Relaxed structures: amorphous SiO2/HfO2 with an oxide layer of 50% Sr and 50% Tb

Each slab has the added oxide between SiO2 below and HfO2 above. Learned potentials melted, quenched and relaxed it. DFT then relaxed only its middle, for up to 12 steps.

A slab (Hf24O106Si24Sr4Tb4), relaxed in r2SCAN:
162
Lattice="10.5 0 0 0 10.5 0 0 0 29" pbc="T T F"
O 4.233 2.712 5.145
O 6.726 3.791 5.075
O 1.91 1.123 5.534
O 9.252 4.657 5.571
O 4.84 5.424 5.739
Si 5.255 3.833 5.76
O 0.233 6.815 5.888
O 0.331 9.541 5.91
Si 3.357 1.663 6.061
Si 7.985 3.82 6.103
O 4.16 0.255 6.289
O 8.288 2.269 6.421
O 8.543 8.26 6.363
Si 10.364 5.351 6.526
Si 10.164 8.204 6.523
Si 1.011 0.326 6.636
O 1.026 4.237 6.669
O 6.202 9.382 6.763
O 4.175 7.852 6.895
Si 4.406 6.244 7.104
Si 4.647 9.438 7.142
O 10.489 1.35 7.341
O 2.946 2.609 7.342
O 5.408 3.419 7.356
Si 7.622 9.087 7.416
O 7.623 4.59 7.493
O 3.037 5.492 7.495
Si 8.918 1.454 7.659
Si 2.288 4.052 7.67
O 8.337 10.475 7.753
O 1.908 10.267 7.86
O 9.9 5.67 8.058
O 10.433 8.205 8.137
Si 6.268 4.406 8.346
O 5.475 5.844 8.313
O 4.267 9.809 8.683
O 7.386 8.302 8.802
O 8.599 2.178 9.057
Si 10.288 6.881 9.064
Si 2.829 10.327 9.18
O 1.934 3.829 9.269
O 2.96 1.308 9.77
O 6.365 3.85 9.792
O 1.033 7.039 10.118
Si 1.984 2.494 10.248
O 9.083 6.926 10.164
O 0.48 1.896 10.292
Si 7.677 7.735 10.287
O 2.329 9.324 10.353
Si 9.394 2.283 10.466
Si 1.185 8.44 11.029
O 6.617 6.836 11.054
O 9.229 3.68 11.164
O 10.359 9.36 11.213
O 8.751 1.016 11.3
O 7.83 9.002 11.415
O 2.45 2.957 11.706
Sr 6.975 4.4 11.849
Si 9.03 10.052 11.838
Sr 0.579 5.092 11.875
O 1.465 7.865 12.496
Tb 5.853 7.945 12.831
O 4.916 3.462 12.913
Si 3.283 3.519 13.056
O 3.935 7.254 13.12
O 2.492 4.903 13.266
O 9.094 10.225 13.492
O 9.658 5.058 13.717
Si 2.555 7.702 13.744
O 9.131 2.43 13.965
O 5.358 9.723 14.014
O 2.701 9.337 14.28
O 3.08 2.64 14.412
Si 8.753 1.001 14.595
Si 9.001 3.951 14.638
O 6.701 7.207 14.681
O 7.356 4.137 14.782
O 1.705 7.062 14.918
Tb 5.246 2.484 14.952
O 7.22 0.872 15.061
Si 4.101 9.653 15.066
Sr 0.275 8.997 15.185
Sr 1.64 4.756 15.491
O 4.926 4.507 15.829
O 4.292 0.526 15.943
O 9.713 0.635 15.852
Hf 6.54 5.647 15.897
Tb 6.809 9.257 15.876
O 4.469 8.348 15.986
O 9.712 3.966 16.086
O 8.726 8.248 16.351
O 7.841 5.429 17.456
O 5.637 2.433 17.723
O 2.854 6.163 17.669
O 5.567 6.322 17.69
O 0.412 9.468 17.74
O 3.04 2.434 17.765
O 5.73 9.532 17.822
Hf 9.812 0.859 17.902
O 0.41 2.603 17.879
Tb 4.186 4.317 17.949
O 0.005 6.102 17.943
O 3.092 9.598 17.894
Hf 4.095 7.807 18.014
Hf 4.231 0.825 18.079
Hf 9.46 4.186 18.137
Hf 9.523 7.938 18.133
O 8.392 2.258 18.262
O 8.433 9.993 18.539
Hf 6.828 5.955 19.315
Hf 1.567 6.063 19.347
Hf 1.731 2.57 19.397
Hf 6.772 2.656 19.364
O 7.969 7.618 19.363
Hf 1.702 9.558 19.408
Hf 6.8 9.383 19.463
O 2.683 4.356 19.583
O 2.748 7.778 19.606
O 2.884 0.813 19.692
O 8.022 4.334 19.66
O 0.279 0.766 19.772
O 5.748 0.788 19.788
O 0.206 4.295 19.83
O 5.504 4.31 19.766
O 5.443 7.776 19.807
O 0.246 7.889 19.864
O 1.405 2.556 21.502
O 6.655 2.559 21.502
O 1.403 6.046 21.504
O 6.654 6.049 21.504
O 1.401 9.547 21.5
O 6.651 9.552 21.498
O 4.128 2.549 21.702
O 9.376 2.55 21.696
O 4.125 6.047 21.703
O 9.375 6.049 21.7
O 4.123 9.545 21.696
O 9.374 9.55 21.69
Hf 5.237 0.797 21.984
Hf 10.489 0.8 21.982
Hf 5.242 4.299 21.99
Hf 10.492 4.299 21.986
Hf 5.237 7.796 21.986
Hf 10.488 7.799 21.983
Hf 2.653 2.546 23.089
Hf 7.903 2.548 23.086
Hf 2.651 6.044 23.091
Hf 7.903 6.049 23.089
Hf 2.65 9.543 23.087
Hf 7.902 9.549 23.082
O 1.355 0.8 23.456
O 3.795 0.791 23.509
O 6.606 0.802 23.455
O 9.047 0.797 23.507
O 1.358 4.299 23.464
O 3.801 4.294 23.516
O 6.609 4.302 23.465
O 9.051 4.297 23.509
O 1.355 7.796 23.459
O 3.796 7.796 23.514
O 6.607 7.803 23.457
O 9.047 7.802 23.508

A slab (Hf24O106Si24Sr4Tb4), relaxed in r2SCAN:
162
Lattice="10.5 0 0 0 10.5 0 0 0 30" pbc="T T F"
O 2.177 1.953 5.36
O 4.917 3.121 5.622
O 10.025 1.533 5.778
O 7.594 2.522 5.874
O 1.139 9.95 5.88
O 7.888 10.375 6.007
Si 1.027 1.058 6.138
Si 3.613 2.255 6.133
O 4.228 0.771 6.307
Si 8.544 1.323 6.423
O 7.317 7.693 6.404
Si 6.32 3.353 6.459
O 6.665 4.953 6.466
O 0.892 7.412 6.619
O 9.104 5.886 6.74
O 3.289 8.769 6.758
Si 1.653 8.799 6.927
O 0.946 4.78 6.961
Si 7.544 6.204 7.047
Si 7.343 9.203 7.007
Si 0.102 6.146 7.268
Si 4.272 9.977 7.277
O 3.107 3.1 7.433
O 5.803 9.532 7.399
O 1.308 1.248 7.744
O 6.145 2.661 7.937
Si 2.081 4.221 7.968
O 8.712 1.345 8.067
O 3.034 5.487 8.324
O 8.376 9.32 8.287
O 1.35 9.315 8.469
O 7.179 6.339 8.626
O 3.615 0.023 8.662
O 10.498 6.438 8.848
Si 2.012 0.276 8.855
Si 8.544 0.18 9.191
O 5.255 4.532 9.269
Si 5.903 3.091 9.457
O 1.43 3.861 9.458
Si 4.066 5.535 9.575
O 4.84 6.934 9.762
O 7.102 0.414 9.917
Si 6.457 6.888 10.017
O 4.862 2.146 10.231
O 7.306 3.333 10.24
O 9.641 0.091 10.31
O 1.739 0.886 10.296
Si 10.125 6.367 10.403
O 9.247 4.975 10.597
O 6.706 8.372 10.652
Sr 10.121 2.394 10.797
Si 1.768 4.604 10.946
O 3.36 4.971 10.94
O 9.462 7.652 11.004
O 1.051 6.04 11.102
Si 6.714 9.933 11.144
O 6.859 5.829 11.232
Si 7.834 4.494 11.285
O 5.263 10.458 11.645
Si 4.755 1.508 11.72
Si 1.949 0.538 11.909
O 2.282 9.446 12.016
O 1.315 3.604 12.083
O 3.21 1.515 12.244
Tb 9.937 9.262 12.329
O 7.726 10.045 12.421
O 0.533 0.803 12.588
O 8.205 3.72 12.629
O 5.508 2.42 12.783
O 4.33 7.959 13.196
Si 3.041 8.839 13.411
Sr 3.323 3.779 13.731
Sr 6.586 8.129 13.684
O 9.272 7.925 13.965
O 1.766 8.001 14.037
Tb 7.088 1.665 14.154
Sr 10.049 4.124 14.249
O 3.21 10.186 14.296
O 1.622 5.324 14.377
O 6.004 10.369 14.918
Si 1.79 6.746 15.073
O 8.858 2.274 15.293
Si 9.192 7.212 15.412
O 2.567 2.348 15.544
O 8.591 5.71 15.484
Hf 4.075 0.865 15.622
O 5.559 2.405 15.586
O 3.149 6.693 15.968
O 0.338 6.977 15.989
O 7.943 8.026 16.156
Tb 6.431 9.507 16.871
O 4.268 10.097 17.077
Hf 9.148 2.415 17.242
O 0.08 3.981 17.25
O 7.378 1.109 17.436
O 0.43 1.356 17.429
Hf 1.956 2.785 17.44
O 5.283 4.797 17.461
Hf 5.881 2.884 17.553
Tb 7.384 5.959 17.579
O 3.934 1.996 17.651
O 7.711 3.786 17.671
Hf 3.858 6.194 17.817
O 2.431 4.711 17.944
O 5.634 7.475 17.925
Hf 0.602 5.872 18.045
O 9.339 6.869 18.169
O 2.065 7.286 18.226
O 9.183 9.848 18.746
O 2.195 10.021 18.919
O 5.858 9.99 18.992
Hf 3.985 0.444 19.126
Hf 0.424 0.409 19.291
O 9.19 1.924 19.407
O 2.053 2.056 19.396
O 5.836 2.058 19.439
Hf 7.594 0.461 19.452
O 4.005 6.46 19.931
Hf 9.187 7.959 19.886
O 0.458 6.226 20.032
O 7.373 6.443 19.96
Hf 5.755 8.03 19.95
Hf 2.245 8.166 19.996
O 0.409 8.966 20.321
O 4.017 9.063 20.285
O 7.528 9.014 20.409
O 0.455 3.71 21.011
O 3.962 3.754 20.968
O 7.469 3.758 20.996
O 3.948 1.184 21.149
O 0.423 1.15 21.208
O 7.48 1.262 21.279
Hf 2.22 2.743 21.376
Hf 5.705 2.774 21.416
Hf 9.211 2.766 21.431
O 2.193 7.165 21.811
O 5.695 7.164 21.806
O 9.208 7.161 21.81
Hf 0.465 5.627 22.01
Hf 3.965 5.63 22.008
Hf 7.47 5.628 22.008
O 2.214 4.642 22.507
O 5.715 4.644 22.505
O 9.214 4.638 22.515
O 2.198 9.735 22.488
O 5.704 9.737 22.476
O 9.198 9.731 22.491
Hf 0.444 0.334 23.035
Hf 3.945 0.336 23.025
Hf 7.446 0.336 23.037
O 2.204 1.672 23.19
O 5.702 1.672 23.192
O 9.205 1.668 23.208
Hf 2.201 8.067 23.617
Hf 5.702 8.072 23.612
Hf 9.204 8.064 23.618
O 3.954 6.817 23.749
O 7.455 6.819 23.746
O 0.455 6.813 23.755
O 0.45 9.254 24.337
O 3.957 9.258 24.328
O 7.444 9.257 24.337

A slab (Hf24O106Si24Sr4Tb4), relaxed in r2SCAN:
162
Lattice="10.5 0 0 0 10.5 0 0 0 29" pbc="T T F"
O 7.251 0.693 5.224
O 4.544 0.043 5.307
O 0.292 7.362 5.254
O 9.718 9.804 5.34
O 3.735 7.748 5.449
O 1.915 9.595 5.379
O 5.562 2.706 5.697
O 0.119 4.393 5.672
Si 0.486 8.895 5.824
Si 3.477 9.357 5.83
Si 5.759 1.071 5.861
Si 8.717 0.44 5.955
O 9.642 1.796 5.954
O 4.323 5.068 5.954
Si 0.344 5.976 6.151
Si 3.5 6.407 6.411
Si 5.507 4.121 6.569
O 1.92 6.02 6.628
Si 10.071 3.192 6.666
O 6.832 5.11 6.701
O 9.479 6.137 7.08
O 8.721 3.647 7.431
O 8.28 10.356 7.427
O 5.866 0.78 7.457
O 0.529 8.757 7.458
O 3.595 9.379 7.458
Si 8.234 5.179 7.568
O 4.152 6.838 7.838
O 6.113 8.684 7.843
O 0.654 3.058 7.883
O 5.189 3.599 8.077
Si 6.819 10.139 8.11
Si 4.563 8.34 8.262
O 0.574 0.648 8.454
Si 0.458 9.596 8.83
O 7.775 5.687 9.012
Si 0.549 2.093 9.179
Si 5.582 3.25 9.605
O 9.658 9.254 9.741
O 6.862 10.207 9.739
O 4.315 8.763 9.758
O 9.633 2.284 9.9
O 7.172 3.125 9.887
O 1.673 9.284 9.879
O 4.978 1.89 10.233
O 1.734 2.308 10.258
O 4.871 4.374 10.536
Si 8.108 5.778 10.575
Si 8.5 2.926 10.846
O 9.03 7.044 10.824
O 8.902 4.504 11.165
O 4.035 6.647 11.246
Si 4.248 8.223 11.245
Si 9.402 8.55 11.2
Si 6.737 9.781 11.292
O 6.712 5.978 11.4
Si 1.581 9.451 11.497
Si 5.118 5.501 11.638
Si 4.925 1.661 11.847
Si 1.92 1.858 11.834
O 5.748 8.556 11.791
O 8.21 9.447 11.854
O 1.099 0.417 11.978
O 0.346 8.477 11.989
O 3.03 8.931 12.034
O 3.41 1.232 12.088
O 6.04 0.465 12.153
O 8.332 2.103 12.175
O 1.55 2.941 12.919
O 5.396 2.663 12.998
O 5.052 5.329 13.205
O 8.697 7.402 13.604
Tb 7.181 5.984 13.798
Sr 0.771 6.531 13.823
Tb 7.147 1.704 13.953
O 7.98 4.08 14.528
O 2.123 8.587 14.601
Sr 0.692 1.889 14.939
Sr 4.018 3.773 14.917
Sr 4.476 8.902 15.209
O 9.975 10.182 15.189
O 6.545 10.484 15.324
O 2.522 5.711 15.436
O 6.389 7.232 15.365
Tb 8.191 8.712 15.381
O 2.947 1.78 15.836
O 10.087 7.384 15.818
Hf 0.841 8.98 15.916
O 6.48 2.662 15.976
Si 7.909 3.498 16.038
O 9.07 2.365 16.117
O 8.012 4.71 17.153
Hf 6.254 0.894 17.329
O 4.431 4.862 17.298
Hf 2.75 6.138 17.306
O 4.233 7.593 17.331
O 4.49 10.245 17.347
O 1.39 10.194 17.434
O 0.839 5.062 17.5
Tb 6.154 6.446 17.482
O 8.122 7.558 17.497
O 8.125 10.255 17.453
O 0.863 2.179 17.602
O 1.276 7.629 17.567
Hf 2.872 1.252 17.725
Hf 9.952 6.618 17.77
Hf 9.537 1.321 18.006
O 4.841 2.172 18.106
O 7.621 2.181 18.329
Hf 1.001 3.764 19.015
Hf 4.494 8.983 19.035
Hf 4.385 3.87 19.056
Hf 8.083 3.942 19.145
Hf 7.991 8.999 19.059
O 2.701 2.704 19.193
O 6.222 7.889 19.175
O 9.9 8.015 19.223
Hf 1.273 9.02 19.162
O 9.753 2.773 19.415
O 6.259 4.901 19.416
O 2.754 5.183 19.372
O 9.617 5.312 19.444
O 6.29 10.438 19.366
O 9.775 0.011 19.513
O 2.859 7.942 19.534
O 2.833 10.494 19.523
O 1.02 4.09 21.169
O 4.519 4.088 21.167
O 8.016 4.09 21.17
O 1.021 9.341 21.166
O 4.518 9.337 21.168
O 8.016 9.34 21.165
O 1.02 1.367 21.362
O 4.518 1.364 21.362
O 8.018 1.366 21.361
O 1.018 6.615 21.36
O 4.518 6.612 21.362
O 8.018 6.615 21.361
Hf 9.768 0.252 21.649
Hf 2.768 0.25 21.653
Hf 6.268 0.249 21.652
Hf 2.767 5.499 21.65
Hf 6.267 5.499 21.653
Hf 9.767 5.501 21.653
Hf 1.019 8.085 22.749
Hf 8.018 8.085 22.749
Hf 1.02 2.835 22.753
Hf 4.519 2.834 22.751
Hf 8.018 2.835 22.753
Hf 4.519 8.083 22.751
O 2.769 4.126 23.124
O 6.266 4.126 23.125
O 9.768 4.129 23.126
O 2.768 9.376 23.125
O 6.269 9.376 23.124
O 9.767 9.378 23.119
O 2.768 1.685 23.18
O 6.269 1.685 23.178
O 9.768 1.687 23.177
O 2.767 6.935 23.175
O 6.268 6.935 23.178
O 9.768 6.938 23.177

A slab (Hf24O106Si24Sr4Tb4), relaxed in r2SCAN:
162
Lattice="10.5 0 0 0 10.5 0 0 0 29" pbc="T T F"
O 6.674 5.241 5.129
O 9.338 4.465 5.269
O 5.724 2.921 5.373
O 8.583 6.984 5.358
O 5.652 0.36 5.502
O 0.932 2.723 5.645
O 3.814 4.537 5.584
O 0.122 8.522 5.6
O 7.84 9.416 5.596
O 5.369 8.294 5.749
O 1.144 0.239 5.843
Si 5.435 4.437 5.827
Si 8.158 5.497 5.758
O 3.397 1.702 5.936
O 3.029 6.829 5.965
Si 9.041 8.372 6.014
Si 5.002 1.686 6.119
Si 0.051 3.935 6.223
Si 6.322 9.556 6.162
Si 1.845 1.586 6.346
O 1.177 5.092 6.445
Si 1.333 9.261 6.447
Si 2.759 5.348 6.546
O 2.973 9.179 6.49
Si 4.019 7.942 6.58
O 5.596 4.886 7.389
O 8.157 5.403 7.386
O 9.838 3.473 7.618
O 8.956 8.503 7.636
O 5.412 1.902 7.664
O 6.14 9.698 7.78
O 1.737 1.59 7.965
O 4.577 7.365 8.017
O 0.969 8.95 8.004
O 3.217 5.222 8.129
Si 8.679 4.283 8.436
Si 4.744 5.787 8.443
Si 9.995 9.21 8.649
O 9.903 0.354 8.698
Si 5.662 0.551 8.66
O 7.448 3.324 8.894
Si 0.725 1.254 9.162
O 4.319 0.285 9.568
O 6.865 0.951 9.678
O 0.335 2.62 9.882
O 9.33 4.721 9.861
O 5.233 5.531 9.914
O 9.885 8.512 10.088
O 1.72 0.542 10.222
Si 7.191 2.454 10.23
Si 3.245 0.682 10.745
Si 9.846 3.491 10.838
O 1.216 6.665 11.038
O 8.584 2.443 11.138
O 5.071 7.932 11.065
O 6.037 3.033 11.166
Si 5.392 6.4 11.295
Si 0.088 7.745 11.368
O 3.69 2.087 11.46
Tb 2.153 4.824 11.546
O 6.903 6.212 11.864
O 0.225 3.953 12.047
O 3.177 10.138 11.999
O 0.675 9.052 12.211
Si 5.18 2.234 12.347
O 4.263 5.709 12.274
O 9.403 7.086 12.26
O 5.925 0.788 12.511
O 7.392 8.749 12.643
Si 7.851 7.205 12.764
Tb 5.204 9.205 12.753
Sr 8.618 0.244 12.905
Si 2.078 9.338 12.988
O 2.938 8.026 13.223
O 5.037 2.988 13.711
O 2.281 4.83 13.688
Hf 3.729 6.418 14.145
O 7.746 6.696 14.294
O 1.888 10.166 14.34
O 10.077 1.367 14.541
O 5.175 7.868 14.504
O 9.829 8.933 14.914
O 10.371 4.851 15.068
Si 1.504 5 15.101
O 4.81 5.522 15.53
O 2.003 6.491 15.495
Hf 0.351 10.412 15.612
Tb 9.387 6.978 15.7
Sr 6.073 3.463 15.801
Hf 10.254 2.925 15.891
Hf 6.212 6.995 16.015
O 1.895 3.878 16.201
O 8.386 2.354 16.269
O 7.511 5.457 16.588
O 7.671 8.263 16.626
O 1.084 1.567 16.667
Hf 2.85 2.251 17.581
O 9.72 10.434 17.577
O 3.699 0.559 17.747
Sr 3.022 6.028 17.728
O 5.113 7.275 17.656
O 4.367 3.601 17.771
O 9.845 3.613 17.889
O 9.371 6.86 18.02
Hf 8.543 1.702 18.217
O 7.221 0.282 18.393
Hf 8.236 5.037 18.415
Hf 8.355 8.996 18.368
O 7.144 3.184 18.61
O 1.535 8.005 18.58
O 1.824 2.293 19.229
O 1.381 5.276 19.266
Tb 5.219 10.492 19.343
O 6.693 5.526 19.491
O 6.833 8.565 19.547
Sr 1.211 10.294 19.471
Hf 5.362 3.749 19.559
Hf 0.264 6.991 19.559
Hf 0.425 3.611 19.692
Hf 5.438 7.189 19.651
O 9.531 1.954 19.971
O 4.226 5.399 20.025
O 9.634 8.747 19.986
O 4.54 1.973 20.064
O 9.443 5.21 20.092
O 4.142 8.728 20.089
O 0.237 0.092 21.724
O 5.486 0.083 21.719
O 0.231 3.6 21.721
O 5.48 3.587 21.715
O 0.239 7.106 21.731
O 5.487 7.082 21.722
O 2.957 0.09 21.916
O 8.207 0.09 21.92
O 2.951 3.59 21.907
O 8.203 3.596 21.914
O 2.957 7.092 21.919
O 8.209 7.095 21.926
Hf 4.067 1.84 22.196
Hf 9.316 1.845 22.201
Hf 4.071 5.339 22.198
Hf 9.321 5.345 22.21
Hf 4.072 8.84 22.203
Hf 9.325 8.845 22.215
Hf 1.484 0.093 23.309
Hf 6.733 0.088 23.307
Hf 1.483 3.593 23.304
Hf 6.729 3.589 23.302
Hf 1.489 7.095 23.314
Hf 6.734 7.087 23.311
O 2.627 1.844 23.726
O 5.432 1.84 23.673
O 7.874 1.841 23.726
O 0.183 1.852 23.675
O 0.19 5.349 23.684
O 2.633 5.339 23.725
O 5.436 5.332 23.676
O 7.879 5.338 23.735
O 2.632 8.845 23.731
O 5.437 8.836 23.68
O 7.879 8.841 23.737
O 0.189 8.853 23.695

A slab (Hf24O106Si24Sr4Tb4), relaxed in r2SCAN:
162
Lattice="10.5 0 0 0 10.5 0 0 0 29" pbc="T T F"
O 4.896 7.964 5.25
O 9.456 5.36 5.254
O 6.75 5.894 5.276
O 4.37 0.25 5.55
O 1.628 4.806 5.636
O 0.571 7.324 5.55
O 4.18 5.397 5.708
O 2.514 9.02 5.652
Si 5.356 6.507 5.869
O 6.089 2.103 6.017
O 3.513 2.834 5.995
Si 0.357 5.767 5.989
Si 4.083 9.208 5.974
O 0.042 10.028 6.004
Si 8.049 5.33 6.081
Si 1.043 8.726 6.211
Si 3.06 4.377 6.309
Si 4.574 1.642 6.368
O 7.927 3.803 6.589
O 8.487 1.21 6.786
Si 7.349 2.369 6.998
Si 9.803 0.37 7.208
O 8.207 6.273 7.401
O 5.62 6.753 7.452
O 0.142 5.611 7.61
O 4.476 9.098 7.555
O 1.114 8.47 7.803
O 0.369 1.413 7.913
O 2.906 4.525 7.932
O 4.504 1.344 7.973
O 9.441 9.755 8.337
Si 4.758 7.742 8.389
O 6.78 2.412 8.534
Si 9.351 6.058 8.515
O 3.315 7.041 8.555
Si 0.017 8.71 8.961
Si 5.599 1.488 9.144
Si 2.928 5.6 9.141
O 9.706 7.393 9.35
Si 0.711 1.086 9.543
O 6.234 0.095 9.637
O 9.086 4.799 9.591
O 5.44 8.059 9.808
O 1.497 5.671 9.888
O 2.214 1.483 10.017
O 0.611 9.935 9.969
O 10.082 2.054 10.284
O 4.104 5.345 10.258
O 4.844 2.215 10.366
Si 6.19 9.294 10.623
Si 9.391 3.555 10.737
O 7.619 8.726 11.015
Si 3.37 1.984 11.076
Si 0.997 5.583 11.438
O 2.868 3.503 11.463
O 8.088 3.188 11.569
O 0.164 4.176 11.62
Sr 6.795 6.399 11.743
Si 3.658 4.892 11.78
O 10.465 6.772 11.771
O 5.375 9.7 11.958
Sr 8.808 10.474 12.182
O 2.385 5.772 12.29
O 3.61 1.372 12.493
O 4.962 4.876 12.697
O 0.705 0.091 12.92
Sr 5.964 2.658 13.04
Si 9.829 6.833 13.29
Sr 1.468 2.359 13.457
O 8.405 6.122 13.483
O 5.411 7.573 13.48
O 9.72 8.463 13.547
Si 5.591 9.179 13.54
O 7.081 9.676 13.954
Si 0.325 9.636 14.129
O 0.392 5.951 14.159
O 4.463 9.903 14.491
O 9.686 0.052 14.925
O 9.922 2.883 14.905
O 3.217 4.426 15.068
Tb 4.925 5.999 15.069
O 1.29 8.788 15.063
O 5.607 1.677 15.191
O 2.961 1.594 15.378
O 6.677 4.181 15.366
Si 4.327 0.691 15.474
Tb 8.883 4.92 15.541
Hf 1.113 6.883 15.815
Tb 8.293 8.872 15.791
O 3.181 7.144 16.047
O 9.63 7.151 16.031
O 6.526 7.424 16.051
Hf 9.66 1.579 16.34
Hf 2.665 3.318 16.509
Hf 6.479 2.728 16.737
O 1.072 4.886 16.831
O 4.498 0.267 17.041
O 7.665 0.893 16.982
O 0.974 1.937 17.181
O 8.552 3.2 17.177
O 4.522 3.208 17.334
O 9.807 10.037 17.474
O 8.043 5.672 17.56
O 4.848 5.858 17.565
O 1.239 7.199 17.926
Hf 6.641 7.104 17.974
Hf 3.39 7.405 17.991
O 7.847 8.659 18.311
O 5.081 8.39 18.568
O 2.471 3.659 18.747
O 2.664 9.157 18.709
Hf 8.113 0.024 18.776
O 6.511 3.418 18.789
Hf 1.031 5.288 18.847
Hf 4.409 10.288 18.93
Hf 8.323 4.43 19.014
Hf 4.75 4.464 19.003
Tb 0.547 9.026 18.988
Hf 1.129 2.136 19.136
O 10.246 3.618 19.162
O 6.273 0.584 19.477
O 2.963 6.031 19.487
O 9.941 0.829 19.563
O 2.831 1.051 19.568
O 6.358 5.818 19.602
O 9.811 6.095 19.571
O 1.097 4.731 21.168
O 4.604 4.732 21.17
O 8.097 4.728 21.172
O 1.097 9.981 21.168
O 4.607 9.981 21.169
O 8.098 9.979 21.172
O 1.096 2.004 21.361
O 4.599 2.006 21.363
O 8.096 2.004 21.369
O 1.099 7.256 21.36
O 4.601 7.256 21.364
O 8.099 7.255 21.366
Hf 2.849 0.892 21.652
Hf 6.347 0.888 21.657
Hf 9.846 0.889 21.655
Hf 2.849 6.142 21.652
Hf 6.35 6.139 21.656
Hf 9.848 6.14 21.654
Hf 1.098 3.476 22.75
Hf 4.599 3.475 22.753
Hf 8.097 3.475 22.755
Hf 1.1 8.726 22.751
Hf 4.602 8.726 22.753
Hf 8.1 8.725 22.755
O 2.847 4.768 23.122
O 6.348 4.766 23.129
O 9.847 4.768 23.126
O 2.85 10.018 23.121
O 6.349 10.015 23.131
O 9.848 10.017 23.128
O 2.846 2.328 23.176
O 6.345 2.325 23.183
O 9.849 2.327 23.18
O 2.849 7.578 23.177
O 6.35 7.574 23.182
O 9.851 7.577 23.178

A slab (Hf24O106Si24Sr4Tb4), relaxed in r2SCAN:
162
Lattice="10.5 0 0 0 10.5 0 0 0 29" pbc="T T F"
O 3.771 7.743 5.221
O 9.585 5.311 5.324
O 9.465 2.635 5.447
O 9.933 0.17 5.499
O 1.26 6.575 5.498
O 5.697 9.625 5.501
O 1.648 9.165 5.598
O 7.476 1.032 5.862
Si 2.315 7.725 5.917
O 9.752 8.157 5.877
O 6.062 6.858 5.992
Si 5.131 8.196 6.008
Si 10.224 6.617 6.062
Si 9.016 1.282 6.215
O 4.958 1.707 6.198
Si 0.182 9.459 6.215
Si 6.038 0.501 6.324
Si 9.757 3.975 6.252
O 5.662 4.224 6.566
O 0.708 3.971 6.969
Si 4.71 3.021 7.136
O 3.136 3.356 7.164
Si 5.891 5.716 7.166
O 8.655 4.036 7.441
O 2.402 7.455 7.527
O 9.818 6.382 7.634
O 4.741 8.423 7.578
O 9.345 1.273 7.836
O 0.458 9.829 7.79
O 6.136 0.165 7.884
Si 1.774 3.389 8.034
O 4.539 5.926 8.057
O 7.151 5.95 8.155
Si 8.667 5.42 8.275
Si 3.788 7.325 8.334
O 1.317 1.88 8.465
Si 0.189 0.711 8.624
O 5.104 2.772 8.68
O 1.925 4.351 9.274
Si 6.352 0.058 9.501
O 9.108 5.092 9.774
O 3.546 7.633 9.88
O 7.782 9.932 9.916
O 10.297 0.279 10.132
O 5.091 9.749 10.128
Si 5.642 2.896 10.205
O 6.333 1.443 10.405
O 6.766 4.037 10.546
Si 4.341 8.572 10.927
Tb 0.708 4.6 10.951
Si 9.053 10.039 10.963
Si 8.184 4.632 11.1
O 4.41 3.075 11.262
O 9.347 8.493 11.389
O 9.275 3.588 11.687
O 5.445 7.658 11.674
O 8.116 6.07 11.834
O 0.244 6.342 12.021
O 3.274 9.128 12.017
O 8.842 0.406 12.306
Si 9.338 7.116 12.3
O 2.019 3.712 12.48
Si 3.561 3.296 12.632
Si 5.702 7.647 13.275
Tb 9.969 2.324 13.45
Sr 6.66 0.915 13.532
O 3.666 1.955 13.576
O 6.913 3.507 13.574
O 4.347 4.389 13.587
Si 2.967 8.73 13.586
O 6.275 6.21 13.717
O 1.161 0.918 13.842
O 6.464 8.939 13.817
O 9.249 7.418 13.862
Si 5.927 4.68 14.046
O 4.189 7.699 14.003
O 1.539 8.253 14.012
Sr 9.95 9.598 14.432
Si 2.618 1.022 14.476
Sr 0.691 5.933 14.527
O 3.39 10.072 14.48
O 9.729 3.971 14.809
O 8.715 1.365 14.906
O 5.891 4.538 15.674
Tb 7.929 3.267 15.774
Sr 5.247 9.138 15.922
O 5.972 1.206 16.002
O 2.631 1.642 15.965
Tb 3.86 3.683 16.038
O 2.506 5.367 16.08
O 7.787 4.919 17.728
O 4.49 7.566 17.704
O 0.676 10.208 17.67
O 7.863 2.263 17.82
O 0.532 4.95 17.844
O 0.634 7.416 17.753
O 7.702 7.442 17.846
O 7.774 10.236 17.765
O 4.185 10.308 17.762
O 0.642 2.193 17.9
O 4.2 2.381 17.871
O 4.298 5.009 17.883
Hf 2.326 6.043 17.948
Hf 6 1.001 17.972
Hf 2.417 0.97 18.054
Hf 9.497 0.86 18.214
Hf 6.018 6.158 18.216
Hf 9.432 6.139 18.288
Hf 0.762 8.79 19.276
Hf 4.203 8.834 19.306
Hf 7.703 8.853 19.335
Hf 0.677 3.551 19.366
Hf 4.234 3.624 19.431
Hf 7.728 3.559 19.396
O 2.422 4.668 19.474
O 5.963 9.924 19.469
O 2.437 9.958 19.494
O 9.509 9.924 19.613
O 6.037 4.733 19.651
O 9.417 4.709 19.727
O 2.502 7.426 19.681
O 9.442 2.14 19.835
O 2.472 2.156 19.781
O 6.011 2.201 19.752
O 5.982 7.399 19.825
O 9.479 7.421 19.823
O 0.722 3.307 21.475
O 4.227 3.306 21.469
O 7.726 3.307 21.472
O 0.727 8.557 21.485
O 4.229 8.558 21.486
O 7.73 8.56 21.487
O 0.726 0.78 21.673
O 4.226 0.778 21.672
O 7.726 0.779 21.68
O 0.728 6.031 21.673
O 4.228 6.032 21.669
O 7.727 6.034 21.674
Hf 2.476 1.896 21.956
Hf 5.976 1.894 21.957
Hf 9.475 1.897 21.961
Hf 2.478 7.149 21.966
Hf 5.977 7.149 21.966
Hf 9.478 7.15 21.968
Hf 0.726 4.56 23.059
Hf 4.226 4.559 23.054
Hf 7.725 4.558 23.058
Hf 0.726 9.814 23.068
Hf 4.226 9.813 23.069
Hf 7.726 9.811 23.072
O 2.477 3.267 23.425
O 5.975 3.265 23.426
O 9.473 3.267 23.433
O 2.476 8.519 23.439
O 5.978 8.517 23.441
O 9.479 8.519 23.443
O 2.476 0.463 23.49
O 5.973 0.46 23.493
O 9.477 0.462 23.494
O 2.478 5.707 23.487
O 5.974 5.706 23.487
O 9.476 5.707 23.487
